Relaxed crystal structures

KNa2Ni3O6 (C2/m), relaxed in r2SCAN+U:
{"group": "C2/m", "cell": {"a": 5.413, "b": 2.855, "c": 16.258, "beta": 92.32}, "sites": [["K", "2c", 0, 0, 0.5], ["Na", "4i", 0.3322, 0, 0.1592], ["Ni", "2a", 0, 0, 0], ["Ni", "4i", 0.6642, 0, 0.3184], ["O", "4i", 0.6464, 0, 0.0628], ["O", "4i", 0.0179, 0, 0.2556], ["O", "4i", 0.3121, 0, 0.3806]]}

KNa2Ni3O6 (Cm), relaxed in r2SCAN+U:
{"group": "Cm", "cell": {"a": 5.402, "b": 2.851, "c": 16.519, "beta": 99.15}, "sites": [["K", "2a", 0.176, 0, 0.5], ["Na", "2a", 0.3843, 0, 0.1605], ["Na", "2a", 0.6041, 0, 0.8431], ["Ni", "2a", -0.0057, 0, 0.002], ["Ni", "2a", 0.7744, 0, 0.3194], ["Ni", "2a", 0.214, 0, 0.6846], ["O", "2a", 0.6636, 0, 0.0646], ["O", "2a", 0.3249, 0, 0.9395], ["O", "2a", 0.1051, 0, 0.2569], ["O", "2a", 0.8834, 0, 0.7472], ["O", "2a", 0.445, 0, 0.3815], ["O", "2a", 0.5453, 0, 0.6217]]}

KNa2Ni3O6 (C2/m), relaxed in r2SCAN+U:
{"group": "C2/m", "cell": {"a": 5.448, "b": 8.571, "c": 5.808, "beta": 110.17}, "sites": [["K", "2d", 0, 0.5, 0.5], ["Na", "4h", 0, 0.1656, 0.5], ["Ni", "2a", 0, 0, 0], ["Ni", "4g", 0, 0.3347, 0], ["O", "4i", 0.2807, 0, 0.8192], ["O", "8j", 0.2992, 0.328, 0.811]]}
